Relaxed structures from a DFT study of an adlayer of SiF on Si-terminated Mo5Si3(110)

They can include metastable forms and reference structures, such as a clean host or a free molecule. Learned potentials proposed many of the starting structures, and made any amorphous part.

A slab (FMo30Si25), relaxed in rev-vdW-DF2 with the first 21 atoms held:
56
Lattice="10.0396 0 0 -0.743 10.012 0 0 0 25" pbc="T T F"
Si 9.141 0.834 6
Si 7.344 2.503 6
Si 5.547 4.172 6
Si 3.75 5.84 6
Si 1.953 7.509 6
Si 0.156 9.178 6
Mo 6.842 0.161 7.01
Mo 1.4 1.508 7.01
Mo 3.248 3.498 7.01
Mo 7.846 4.845 7.01
Mo -0.346 6.835 7.01
Mo 4.251 8.183 7.01
Si 4.121 0.834 7.129
Si 0.527 4.172 7.129
Si 6.973 7.509 7.129
Mo 8.93 2.409 8.058
Mo 5.758 2.597 8.058
Mo 5.335 5.746 8.058
Mo 2.164 5.935 8.058
Mo 1.741 9.083 8.058
Mo 8.61 9.272 8.058
Mo 5 0.018 9.424
Si 0.796 0.838 9.398
Si 7.465 0.833 9.374
Mo 3.233 1.66 9.443
Si 3.872 4.15 9.398
Si 7.214 4.179 9.38
Mo -0.361 4.996 9.418
Mo 7.851 6.693 9.425
Si 0.271 7.514 9.38
Si 3.627 7.512 9.374
Mo 6.087 8.332 9.428
Mo 1.406 3.355 9.48
Mo 8.948 2.425 10.717
Mo 5.745 2.598 10.739
Mo 5.33 5.754 10.714
Mo 2.149 5.915 10.717
Mo 1.74 9.097 10.739
Mo 8.601 9.277 10.714
Mo 6.823 0.158 11.728
Mo 7.843 4.854 11.737
Mo -0.355 6.838 11.737
Mo 4.253 8.202 11.728
Si 4.129 0.828 11.789
Si 0.478 4.217 11.839
Si 6.971 7.51 11.829
Mo 1.318 1.459 11.888
Mo 3.291 3.583 11.888
Si 7.354 2.509 12.736
Si 1.948 7.498 12.736
Si 9.075 0.819 12.77
Si 5.595 4.193 12.795
Si 3.761 5.907 12.77
Si 0.138 9.127 12.795
Si 1.911 2.886 13.719
F 1.485 3.282 15.22

A slab (FMo30Si25), relaxed in rev-vdW-DF2 with the first 21 atoms held:
56
Lattice="10.0396 0 0 -0.743 10.012 0 0 0 25" pbc="T T F"
Si 9.141 0.834 6
Si 7.344 2.503 6
Si 5.547 4.172 6
Si 3.75 5.84 6
Si 1.953 7.509 6
Si 0.156 9.178 6
Mo 6.842 0.161 7.01
Mo 1.4 1.508 7.01
Mo 3.248 3.498 7.01
Mo 7.846 4.845 7.01
Mo -0.346 6.835 7.01
Mo 4.251 8.183 7.01
Si 4.121 0.834 7.129
Si 0.527 4.172 7.129
Si 6.973 7.509 7.129
Mo 8.93 2.409 8.058
Mo 5.758 2.597 8.058
Mo 5.335 5.746 8.058
Mo 2.164 5.935 8.058
Mo 1.741 9.083 8.058
Mo 8.61 9.272 8.058
Mo 4.994 0.016 9.439
Si 0.796 0.844 9.394
Si 7.446 0.81 9.364
Mo 3.244 1.667 9.439
Mo 1.411 3.354 9.424
Si 3.869 4.19 9.379
Si 7.23 4.191 9.393
Mo -0.353 4.991 9.423
Mo 7.869 6.696 9.439
Si 0.299 7.504 9.379
Si 3.634 7.517 9.381
Mo 6.092 8.318 9.439
Mo 8.912 2.385 10.647
Mo 5.738 2.6 10.706
Mo 5.394 5.748 10.744
Mo 2.186 5.955 10.725
Mo 1.739 9.14 10.744
Mo 8.616 9.251 10.706
Mo 6.812 0.128 11.733
Mo 3.289 3.502 11.741
Mo -0.342 6.871 11.739
Mo 4.259 8.189 11.742
Mo 1.36 1.571 11.79
Si 0.605 4.255 11.75
Mo 7.913 4.808 11.787
Si 4.102 0.856 11.85
Si 6.998 7.49 11.851
Si 9.057 0.74 12.789
Si 7.255 2.413 12.785
Si 5.558 4.185 12.794
Si 3.769 5.854 12.769
Si 1.966 7.527 12.768
Si 0.167 9.186 12.794
Si 9.509 3.039 13.402
F -0.174 3.405 14.936

A slab (F4Mo30Si28), relaxed in rev-vdW-DF2 with the first 21 atoms held:
62
Lattice="10.0396 0 0 -0.743 10.012 0 0 0 25" pbc="T T F"
Si 9.141 0.834 6
Si 7.344 2.503 6
Si 5.547 4.172 6
Si 3.75 5.84 6
Si 1.953 7.509 6
Si 0.156 9.178 6
Mo 6.842 0.161 7.01
Mo 1.4 1.508 7.01
Mo 3.248 3.498 7.01
Mo 7.846 4.845 7.01
Mo -0.346 6.835 7.01
Mo 4.251 8.183 7.01
Si 4.121 0.834 7.129
Si 0.527 4.172 7.129
Si 6.973 7.509 7.129
Mo 8.93 2.409 8.058
Mo 5.758 2.597 8.058
Mo 5.335 5.746 8.058
Mo 2.164 5.935 8.058
Mo 1.741 9.083 8.058
Mo 8.61 9.272 8.058
Mo 5.003 0.015 9.424
Si 0.785 0.838 9.401
Si 7.469 0.835 9.385
Mo 3.229 1.66 9.42
Si 3.87 4.148 9.396
Si 7.226 4.165 9.384
Mo -0.36 4.998 9.418
Si 0.265 7.51 9.387
Si 3.626 7.525 9.388
Mo 6.067 8.342 9.419
Mo 1.411 3.355 9.474
Mo 7.855 6.689 9.457
Mo 8.924 2.413 10.743
Mo 5.315 5.76 10.718
Mo 2.166 5.952 10.727
Mo 1.739 9.063 10.734
Mo 8.586 9.273 10.738
Mo 5.75 2.605 10.763
Si 4.077 0.86 11.737
Mo 6.81 0.231 11.754
Si 0.501 4.203 11.797
Mo 7.856 4.841 11.751
Mo -0.296 6.814 11.821
Si 6.864 7.553 11.782
Mo 1.324 1.445 11.882
Mo 3.286 3.555 11.884
Mo 4.215 8.187 11.878
Si 7.348 2.543 12.8
Si 5.598 4.205 12.793
Si 3.766 5.849 12.78
Si 1.96 7.484 12.812
Si 0.173 9.134 12.778
Si 9.135 0.798 12.873
Si 1.933 2.84 13.73
Si 8.234 7.19 13.766
Si 5.034 9.261 13.918
Si 7.329 9.312 14.447
F 4.891 0.125 14.968
F 7.919 6.199 15.017
F 1.502 3.246 15.22
F 7.621 9.808 15.964

A slab (F4Mo30Si28), relaxed in rev-vdW-DF2 with the first 21 atoms held:
62
Lattice="10.0396 0 0 -0.743 10.012 0 0 0 25" pbc="T T F"
Si 9.141 0.834 6
Si 7.344 2.503 6
Si 5.547 4.172 6
Si 3.75 5.84 6
Si 1.953 7.509 6
Si 0.156 9.178 6
Mo 6.842 0.161 7.01
Mo 1.4 1.508 7.01
Mo 3.248 3.498 7.01
Mo 7.846 4.845 7.01
Mo -0.346 6.835 7.01
Mo 4.251 8.183 7.01
Si 4.121 0.834 7.129
Si 0.527 4.172 7.129
Si 6.973 7.509 7.129
Mo 8.93 2.409 8.058
Mo 5.758 2.597 8.058
Mo 5.335 5.746 8.058
Mo 2.164 5.935 8.058
Mo 1.741 9.083 8.058
Mo 8.61 9.272 8.058
Si 0.774 0.849 9.386
Si 7.464 0.823 9.4
Mo 3.232 1.657 9.417
Si 3.881 4.167 9.384
Si 7.22 4.171 9.386
Mo -0.37 5.013 9.42
Mo 7.855 6.691 9.425
Si 0.264 7.507 9.388
Si 3.649 7.514 9.396
Mo 6.083 8.338 9.42
Mo 5.001 0.013 9.474
Mo 1.41 3.352 9.457
Mo 8.928 2.432 10.736
Mo 5.753 2.602 10.742
Mo 2.149 5.954 10.718
Mo 1.724 9.08 10.726
Mo 8.63 9.276 10.734
Mo 5.328 5.753 10.763
Si 6.944 7.551 11.737
Si 4.088 0.857 11.797
Mo 1.425 1.46 11.821
Mo 3.253 3.487 11.751
Si 0.477 4.276 11.782
Mo 7.775 4.871 11.757
Mo 6.9 0.24 11.881
Mo -0.352 6.872 11.878
Mo 4.198 8.14 11.883
Si 9.186 0.82 12.778
Si 5.507 4.164 12.799
Si 3.721 5.786 12.793
Si 1.946 7.493 12.78
Si 0.181 9.173 12.812
Si 7.38 2.511 12.868
Si 4.811 9.543 13.73
Si 0.936 2.934 13.767
Si 8.68 5.979 13.919
Si 8.792 3.687 14.442
F 1.899 3.314 15.021
F 7.74 6.798 14.97
F 4.376 9.942 15.22
F 8.306 3.361 15.956

A slab (F4Mo30Si28), relaxed in rev-vdW-DF2 with the first 21 atoms held:
62
Lattice="10.0396 0 0 -0.743 10.012 0 0 0 25" pbc="T T F"
Si 9.141 0.834 6
Si 7.344 2.503 6
Si 5.547 4.172 6
Si 3.75 5.84 6
Si 1.953 7.509 6
Si 0.156 9.178 6
Mo 6.842 0.161 7.01
Mo 1.4 1.508 7.01
Mo 3.248 3.498 7.01
Mo 7.846 4.845 7.01
Mo -0.346 6.835 7.01
Mo 4.251 8.183 7.01
Si 4.121 0.834 7.129
Si 0.527 4.172 7.129
Si 6.973 7.509 7.129
Mo 8.93 2.409 8.058
Mo 5.758 2.597 8.058
Mo 5.335 5.746 8.058
Mo 2.164 5.935 8.058
Mo 1.741 9.083 8.058
Mo 8.61 9.272 8.058
Si 0.775 0.842 9.4
Si 7.501 0.826 9.389
Mo 3.224 1.661 9.427
Mo 1.401 3.351 9.442
Si 3.84 4.149 9.366
Si 7.237 4.184 9.385
Mo -0.353 5.005 9.419
Mo 7.858 6.688 9.42
Si 0.274 7.528 9.386
Si 3.652 7.53 9.406
Mo 6.092 8.333 9.42
Mo 5.016 0.02 9.486
Mo 5.766 2.606 10.704
Mo 5.294 5.696 10.669
Mo 2.17 5.943 10.697
Mo 1.807 9.089 10.739
Mo 8.929 2.464 10.776
Mo 8.638 9.305 10.764
Mo -0.307 6.83 11.748
Si 7.042 7.585 11.723
Mo 6.845 0.221 11.758
Si 4.078 0.95 11.803
Mo 1.33 1.509 11.801
Mo 3.259 3.521 11.847
Si 0.5 4.22 11.797
Mo 7.849 4.931 11.763
Mo 4.392 8.041 11.904
Si 9.093 0.857 12.824
Si 7.338 2.533 12.795
Si 5.522 4.117 12.823
Si 1.982 7.487 12.764
Si 0.216 9.136 12.825
Si 3.663 5.741 12.861
Si 5.923 6.41 13.444
Si 3.854 9.606 13.759
Si 2.323 2.662 13.917
Si 2.391 0.364 14.383
F 5.526 0.059 15.01
F 1.453 3.483 15.016
F 6.356 6.79 14.95
F 1.812 0.045 15.865

A slab (F6Mo30Si30), relaxed in rev-vdW-DF2 with the first 21 atoms held:
66
Lattice="10.0396 0 0 -0.743 10.012 0 0 0 25" pbc="T T F"
Si 9.141 0.834 6
Si 7.344 2.503 6
Si 5.547 4.172 6
Si 3.75 5.84 6
Si 1.953 7.509 6
Si 0.156 9.178 6
Mo 6.842 0.161 7.01
Mo 1.4 1.508 7.01
Mo 3.248 3.498 7.01
Mo 7.846 4.845 7.01
Mo -0.346 6.835 7.01
Mo 4.251 8.183 7.01
Si 4.121 0.834 7.129
Si 0.527 4.172 7.129
Si 6.973 7.509 7.129
Mo 8.93 2.409 8.058
Mo 5.758 2.597 8.058
Mo 5.335 5.746 8.058
Mo 2.164 5.935 8.058
Mo 1.741 9.083 8.058
Mo 8.61 9.272 8.058
Si 7.213 4.157 9.344
Mo 5.013 0.016 9.445
Si 0.765 0.847 9.384
Si 7.472 0.834 9.423
Mo 3.238 1.651 9.412
Si 3.88 4.162 9.373
Mo -0.366 5.012 9.413
Mo 7.859 6.692 9.421
Si 0.275 7.5 9.419
Si 3.625 7.528 9.386
Mo 6.082 8.343 9.427
Mo 1.412 3.353 9.463
Mo 5.321 5.758 10.735
Mo 2.131 5.962 10.727
Mo 8.916 2.458 10.757
Mo 5.758 2.607 10.761
Mo 1.768 9.058 10.766
Mo 8.654 9.245 10.761
Mo 3.279 3.487 11.731
Mo 7.783 4.883 11.676
Si 6.943 7.542 11.745
Si 4.13 0.845 11.77
Mo 1.463 1.524 11.786
Si 0.478 4.278 11.792
Mo 6.905 0.204 11.868
Mo 4.276 8.155 11.854
Mo -0.438 6.851 11.979
Si 9.231 0.87 12.731
Si 5.538 4.189 12.806
Si 3.741 5.795 12.78
Si 1.981 7.441 12.81
Si 0.359 9.296 12.845
Si 7.369 2.541 12.937
Si 0.97 2.924 13.78
Si 8.255 5.633 13.963
Si 5.013 9.093 13.96
Si 9.127 8.046 14.302
Si 7.253 9.505 14.425
Si 8.839 3.454 14.648
F 1.992 3.39 14.955
F 7.088 6.208 14.973
F 4.113 9.942 15.013
F 8.091 0.403 15.763
F -0.277 7.794 15.766
F 8.679 3.11 16.213

A slab (F6Mo30Si30), relaxed in rev-vdW-DF2 with the first 21 atoms held:
66
Lattice="10.0396 0 0 -0.743 10.012 0 0 0 25" pbc="T T F"
Si 9.141 0.834 6
Si 7.344 2.503 6
Si 5.547 4.172 6
Si 3.75 5.84 6
Si 1.953 7.509 6
Si 0.156 9.178 6
Mo 6.842 0.161 7.01
Mo 1.4 1.508 7.01
Mo 3.248 3.498 7.01
Mo 7.846 4.845 7.01
Mo -0.346 6.835 7.01
Mo 4.251 8.183 7.01
Si 4.121 0.834 7.129
Si 0.527 4.172 7.129
Si 6.973 7.509 7.129
Mo 8.93 2.409 8.058
Mo 5.758 2.597 8.058
Mo 5.335 5.746 8.058
Mo 2.164 5.935 8.058
Mo 1.741 9.083 8.058
Mo 8.61 9.272 8.058
Mo 5.001 0.002 9.423
Si 0.78 0.82 9.405
Si 7.465 0.827 9.381
Mo 3.228 1.656 9.402
Mo 1.402 3.339 9.406
Si 3.865 4.175 9.383
Si 7.239 4.173 9.405
Mo -0.355 5 9.427
Mo 7.862 6.688 9.423
Si 0.298 7.536 9.365
Si 3.598 7.508 9.392
Mo 6.08 8.317 9.41
Mo 5.744 2.625 10.745
Mo 8.936 2.378 10.774
Mo 5.344 5.757 10.756
Mo 2.169 5.894 10.775
Mo 1.73 9.093 10.82
Mo 8.584 9.246 10.775
Si 4.058 0.827 11.74
Mo -0.387 6.799 11.694
Mo 4.291 8.168 11.744
Mo 6.771 0.127 11.791
Mo 1.366 1.568 11.836
Mo 3.241 3.445 11.778
Si 0.553 4.156 11.76
Si 6.948 7.524 11.769
Mo 7.908 4.854 11.884
Si 7.3 2.47 12.821
Si 3.777 5.836 12.81
Si 2.018 7.454 12.821
Si 9.015 0.679 12.872
Si 5.59 4.254 12.864
Si 0.141 9.177 12.866
Si 5.66 0.78 13.914
Si 4.168 2.626 13.972
Si 8.758 6.115 14.047
Si 0.411 2.164 14.089
Si 8.676 3.726 14.403
Si 0.509 7.583 14.563
F 7.492 6.807 14.816
F 5.858 0.097 15.358
F 3.593 2.978 15.437
F 0.942 1.664 15.529
F 7.906 3.579 15.823
F 0.837 7.877 16.112

A slab (F6Mo30Si30), relaxed in rev-vdW-DF2 with the first 21 atoms held:
66
Lattice="10.0396 0 0 -0.743 10.012 0 0 0 25" pbc="T T F"
Si 9.141 0.834 6
Si 7.344 2.503 6
Si 5.547 4.172 6
Si 3.75 5.84 6
Si 1.953 7.509 6
Si 0.156 9.178 6
Mo 6.842 0.161 7.01
Mo 1.4 1.508 7.01
Mo 3.248 3.498 7.01
Mo 7.846 4.845 7.01
Mo -0.346 6.835 7.01
Mo 4.251 8.183 7.01
Si 4.121 0.834 7.129
Si 0.527 4.172 7.129
Si 6.973 7.509 7.129
Mo 8.93 2.409 8.058
Mo 5.758 2.597 8.058
Mo 5.335 5.746 8.058
Mo 2.164 5.935 8.058
Mo 1.741 9.083 8.058
Mo 8.61 9.272 8.058
Mo 5.01 0.001 9.443
Si 0.776 0.835 9.386
Si 7.46 0.826 9.423
Mo 3.235 1.656 9.402
Mo 1.413 3.35 9.402
Si 3.872 4.172 9.386
Si 7.227 4.181 9.423
Mo -0.362 5.005 9.443
Mo 7.857 6.683 9.43
Si 0.26 7.517 9.373
Si 3.646 7.501 9.373
Mo 6.088 8.335 9.43
Mo 2.179 5.926 10.72
Mo 1.727 9.092 10.72
Mo 8.951 2.383 10.752
Mo 5.736 2.624 10.752
Mo 5.324 5.757 10.779
Mo 8.62 9.261 10.779
Si 4.077 0.851 11.754
Mo 1.372 1.542 11.798
Mo 3.275 3.464 11.798
Si 0.572 4.155 11.754
Mo -0.302 6.843 11.811
Si 6.973 7.509 11.753
Mo 4.207 8.175 11.811
Mo 6.808 0.181 11.88
Mo 7.88 4.825 11.881
Si 7.344 2.503 12.777
Si 3.682 5.826 12.827
Si 1.953 7.509 12.791
Si 0.223 9.192 12.827
Si 9.071 0.658 12.903
Si 5.616 4.348 12.904
Si 9.028 6.039 13.962
Si 4.92 8.979 13.961
Si 0.47 2.154 14.062
Si 4.177 2.851 14.061
Si 5.862 1.213 14.402
Si 8.826 3.792 14.403
F 8.269 6.902 15.098
F 5.686 8.116 15.093
F 1.06 1.696 15.494
F 3.587 3.306 15.494
F 6.668 1.338 15.798
F 8.02 3.67 15.799

A slab (F6Mo30Si30), relaxed in rev-vdW-DF2 with the first 21 atoms held:
66
Lattice="10.0396 0 0 -0.743 10.012 0 0 0 25" pbc="T T F"
Si 9.141 0.834 6
Si 7.344 2.503 6
Si 5.547 4.172 6
Si 3.75 5.84 6
Si 1.953 7.509 6
Si 0.156 9.178 6
Mo 6.842 0.161 7.01
Mo 1.4 1.508 7.01
Mo 3.248 3.498 7.01
Mo 7.846 4.845 7.01
Mo -0.346 6.835 7.01
Mo 4.251 8.183 7.01
Si 4.121 0.834 7.129
Si 0.527 4.172 7.129
Si 6.973 7.509 7.129
Mo 8.93 2.409 8.058
Mo 5.758 2.597 8.058
Mo 5.335 5.746 8.058
Mo 2.164 5.935 8.058
Mo 1.741 9.083 8.058
Mo 8.61 9.272 8.058
Si 7.25 4.192 9.342
Mo 5.01 0.009 9.436
Si 0.78 0.809 9.396
Si 7.464 0.815 9.421
Mo 3.235 1.655 9.421
Si 3.834 4.182 9.386
Mo -0.348 5.011 9.424
Mo 7.862 6.694 9.416
Si 0.29 7.526 9.381
Si 3.593 7.535 9.397
Mo 6.078 8.334 9.448
Mo 1.401 3.326 9.465
Mo 8.925 2.42 10.746
Mo 5.783 2.668 10.656
Mo 5.319 5.752 10.712
Mo 2.168 5.9 10.769
Mo 1.694 9.05 10.838
Mo 8.577 9.274 10.778
Si 4.067 0.743 11.712
Mo 7.847 4.901 11.741
Mo 1.401 1.514 11.824
Mo 3.324 3.391 11.777
Si 0.513 4.245 11.796
Mo -0.405 6.841 11.768
Si 6.963 7.522 11.759
Mo 4.272 8.071 11.835
Mo 6.76 0.356 11.967
Si 9.127 0.807 12.795
Si 3.766 5.741 12.822
Si 5.643 4.274 12.85
Si 2.054 7.447 12.878
Si 0.132 9.226 12.901
Si 7.535 2.648 12.999
Si 5.231 1.976 13.409
Si 1.072 2.938 13.82
Si 5.364 8.912 13.776
Si 8.583 5.823 14.028
Si 0.344 7.45 14.398
Si 8.974 3.57 14.68
F 4.728 1.615 14.904
F 7.419 6.592 14.893
F 2.122 3.461 14.952
F 5.525 8.763 15.357
F 0.418 7.625 16
F 8.722 3.212 16.235

A slab (F8Mo30Si32), relaxed in rev-vdW-DF2 with the first 21 atoms held:
70
Lattice="10.0396 0 0 -0.743 10.012 0 0 0 25" pbc="T T F"
Si 9.141 0.834 6
Si 7.344 2.503 6
Si 5.547 4.172 6
Si 3.75 5.84 6
Si 1.953 7.509 6
Si 0.156 9.178 6
Mo 6.842 0.161 7.01
Mo 1.4 1.508 7.01
Mo 3.248 3.498 7.01
Mo 7.846 4.845 7.01
Mo -0.346 6.835 7.01
Mo 4.251 8.183 7.01
Si 4.121 0.834 7.129
Si 0.527 4.172 7.129
Si 6.973 7.509 7.129
Mo 8.93 2.409 8.058
Mo 5.758 2.597 8.058
Mo 5.335 5.746 8.058
Mo 2.164 5.935 8.058
Mo 1.741 9.083 8.058
Mo 8.61 9.272 8.058
Si 3.643 7.53 9.337
Mo 5.03 0.034 9.432
Si 0.757 0.832 9.375
Si 7.471 0.836 9.401
Mo 3.221 1.656 9.443
Mo 1.424 3.351 9.432
Si 3.878 4.121 9.434
Si 7.239 4.155 9.416
Mo -0.361 4.994 9.437
Mo 7.863 6.685 9.433
Si 0.263 7.488 9.415
Mo 6.087 8.345 9.42
Mo 5.328 5.739 10.705
Mo 2.238 5.932 10.675
Mo 1.758 9.052 10.698
Mo 8.899 2.386 10.763
Mo 5.745 2.632 10.82
Mo 8.598 9.262 10.768
Si 4.106 0.858 11.747
Si 0.443 4.119 11.73
Si 6.964 7.525 11.749
Mo 4.285 8.237 11.721
Mo 1.373 1.462 11.775
Mo 6.837 0.168 11.865
Mo 7.773 4.942 11.869
Mo -0.144 6.748 11.92
Mo 3.092 3.522 12.005
Si 3.853 6.022 12.833
Si 0.221 9.204 12.751
Si 9.173 0.746 12.894
Si 7.492 2.633 12.856
Si 5.562 4.305 12.852
Si 2.1 7.712 12.978
Si 1.596 5.378 13.429
Si 8.279 6.317 13.851
Si 2.386 1.636 14.015
Si 4.842 9.124 13.985
Si 6.265 1.391 14.398
Si 4.429 2.913 14.386
Si 8.62 8.654 14.385
Si 2.567 9.47 14.664
F 1.287 5.006 14.963
F 5.643 8.231 15.094
F 1.461 2.069 15.277
F 8.369 5.69 15.337
F 7.013 1.225 15.823
F 4.183 3.653 15.799
F 9.177 8.783 15.892
F 2.308 9.149 16.22

A slab (F8Mo30Si32), relaxed in rev-vdW-DF2 with the first 21 atoms held:
70
Lattice="10.0396 0 0 -0.743 10.012 0 0 0 25" pbc="T T F"
Si 9.141 0.834 6
Si 7.344 2.503 6
Si 5.547 4.172 6
Si 3.75 5.84 6
Si 1.953 7.509 6
Si 0.156 9.178 6
Mo 6.842 0.161 7.01
Mo 1.4 1.508 7.01
Mo 3.248 3.498 7.01
Mo 7.846 4.845 7.01
Mo -0.346 6.835 7.01
Mo 4.251 8.183 7.01
Si 4.121 0.834 7.129
Si 0.527 4.172 7.129
Si 6.973 7.509 7.129
Mo 8.93 2.409 8.058
Mo 5.758 2.597 8.058
Mo 5.335 5.746 8.058
Mo 2.164 5.935 8.058
Mo 1.741 9.083 8.058
Mo 8.61 9.272 8.058
Si 3.615 7.55 9.336
Mo 5.021 0.041 9.397
Si 0.743 0.824 9.384
Si 7.478 0.84 9.368
Mo 3.228 1.655 9.437
Mo 1.408 3.337 9.44
Si 3.87 4.11 9.436
Si 7.235 4.127 9.407
Mo -0.354 4.985 9.411
Si 0.255 7.503 9.402
Mo 6.082 8.333 9.412
Mo 7.855 6.682 9.49
Mo 5.327 5.756 10.694
Mo 2.275 5.909 10.654
Mo 1.731 9.072 10.734
Mo 8.896 2.382 10.804
Mo 5.724 2.628 10.837
Mo 8.557 9.242 10.777
Si 4.104 0.846 11.744
Si 0.461 4.093 11.731
Mo 4.294 8.276 11.659
Mo 6.778 0.174 11.753
Mo 1.409 1.427 11.774
Mo 7.842 4.917 11.765
Mo -0.078 6.706 11.849
Si 6.879 7.547 11.826
Mo 3.104 3.501 12.065
Si 5.598 4.342 12.803
Si 3.878 6.049 12.799
Si 9.167 0.796 12.889
Si 7.393 2.593 12.888
Si 2.143 7.712 12.906
Si 0.05 9.044 12.851
Si 1.633 5.362 13.406
Si 8.353 6.976 13.729
Si 2.361 1.776 14.052
Si 5.671 9.744 14.267
Si 4.361 3.127 14.448
Si 7.906 9.188 14.631
Si 1.688 9.42 14.553
Si 6.385 1.963 14.922
F 1.256 5.128 14.952
F 8.048 6.017 15.007
F 4.567 8.802 15.035
F 1.434 2.292 15.283
F 3.962 4.065 15.703
F 1.548 8.961 16.085
F 8.549 9.367 16.102
F 6.92 2.491 16.346

A slab (F8Mo30Si32), relaxed in rev-vdW-DF2 with the first 21 atoms held:
70
Lattice="10.0396 0 0 -0.743 10.012 0 0 0 25" pbc="T T F"
Si 9.141 0.834 6
Si 7.344 2.503 6
Si 5.547 4.172 6
Si 3.75 5.84 6
Si 1.953 7.509 6
Si 0.156 9.178 6
Mo 6.842 0.161 7.01
Mo 1.4 1.508 7.01
Mo 3.248 3.498 7.01
Mo 7.846 4.845 7.01
Mo -0.346 6.835 7.01
Mo 4.251 8.183 7.01
Si 4.121 0.834 7.129
Si 0.527 4.172 7.129
Si 6.973 7.509 7.129
Mo 8.93 2.409 8.058
Mo 5.758 2.597 8.058
Mo 5.335 5.746 8.058
Mo 2.164 5.935 8.058
Mo 1.741 9.083 8.058
Mo 8.61 9.272 8.058
Si 0.794 0.872 9.324
Si 3.848 4.14 9.349
Si 7.479 0.816 9.416
Mo 3.235 1.653 9.442
Mo 1.4 3.35 9.424
Si 7.236 4.183 9.447
Mo 7.849 6.681 9.448
Si 0.263 7.491 9.392
Si 3.664 7.493 9.412
Mo 6.09 8.33 9.445
Mo 5.019 0 9.481
Mo 9.659 5.001 9.455
Mo 5.767 2.567 10.733
Mo 5.291 5.612 10.679
Mo 2.136 5.965 10.744
Mo 1.783 9.037 10.693
Mo 8.737 9.354 10.653
Mo 8.877 2.45 10.793
Mo 1.462 1.51 11.729
Si 6.933 7.501 11.71
Si 4.168 0.766 11.804
Mo 3.146 3.453 11.771
Si 0.474 4.195 11.751
Mo 7.016 0.099 11.936
Mo -0.423 6.94 11.875
Mo 4.255 8.01 11.959
Mo 7.793 4.933 12.069
Si 5.333 4.013 12.841
Si 1.914 7.557 12.848
Si 9.254 0.948 12.87
Si 7.179 2.422 12.883
Si 3.521 5.723 12.948
Si 0.356 9.323 12.879
Si 8.159 8.665 13.409
Si 5.795 6.272 13.487
Si 4.828 9.49 13.745
Si 2.159 2.523 14.039
Si -0.251 5.728 14
Si 8.292 3.794 14.442
Si 1.967 4.867 14.545
Si -0.091 2.113 14.765
F 3.17 1.731 15.036
F 7.8 8.512 14.97
F 5.996 6.569 15.057
F 4.554 9.8 15.283
F 9.42 6.39 15.444
F 7.428 4.112 15.764
F 2.331 5.088 16.103
F 9.885 1.395 16.204

A slab (F10Mo30Si34), relaxed in rev-vdW-DF2 with the first 21 atoms held:
74
Lattice="10.0396 0 0 -0.743 10.012 0 0 0 25" pbc="T T F"
Si 9.141 0.834 6
Si 7.344 2.503 6
Si 5.547 4.172 6
Si 3.75 5.84 6
Si 1.953 7.509 6
Si 0.156 9.178 6
Mo 6.842 0.161 7.01
Mo 1.4 1.508 7.01
Mo 3.248 3.498 7.01
Mo 7.846 4.845 7.01
Mo -0.346 6.835 7.01
Mo 4.251 8.183 7.01
Si 4.121 0.834 7.129
Si 0.527 4.172 7.129
Si 6.973 7.509 7.129
Mo 8.93 2.409 8.058
Mo 5.758 2.597 8.058
Mo 5.335 5.746 8.058
Mo 2.164 5.935 8.058
Mo 1.741 9.083 8.058
Mo 8.61 9.272 8.058
Si 7.474 0.794 9.317
Mo 5.023 0.011 9.4
Si 0.78 0.832 9.389
Mo 1.416 3.348 9.419
Si 3.857 4.161 9.428
Mo -0.368 5.007 9.432
Mo 7.858 6.678 9.435
Si 0.299 7.509 9.357
Si 3.654 7.537 9.448
Mo 6.073 8.32 9.425
Mo 3.215 1.653 9.455
Si 7.212 4.213 9.453
Mo 8.822 2.39 10.642
Mo 2.211 5.96 10.738
Mo 1.797 9.048 10.748
Mo 8.633 9.268 10.749
Mo 5.748 2.604 10.759
Mo 5.289 5.746 10.8
Mo 6.858 0.131 11.673
Si 4.163 0.796 11.723
Si 0.597 4.239 11.703
Si 6.977 7.488 11.749
Mo 1.146 1.586 11.823
Mo -0.364 6.923 11.755
Mo 3.274 3.316 11.993
Mo 8.032 4.812 12.063
Mo 4.359 8.28 12.173
Si 5.601 4.21 12.748
Si 0.32 9.275 12.841
Si 7.238 2.337 12.934
Si 3.542 5.662 12.852
Si 1.865 7.438 12.867
Si 8.976 0.582 12.959
Si 9.538 2.952 13.378
Si 2.504 1.446 13.855
Si 5.37 9.671 14.012
Si 8.983 6.587 14.088
Si 2.764 9.289 14.125
Si 4.979 6.808 14.236
Si 4.167 3.212 14.41
Si 6.896 5.503 14.375
Si 8.845 8.948 14.644
Si 5.979 1.827 14.937
F 9.785 3.266 14.934
F -0.059 6.016 15.233
F 6.345 8.984 15.182
F 1.906 1.668 15.357
F 3.694 4.115 15.655
F 6.951 4.624 15.734
F 4.46 7.027 15.744
F 2.754 8.997 15.716
F 9.087 9.41 16.157
F 6.59 1.903 16.415
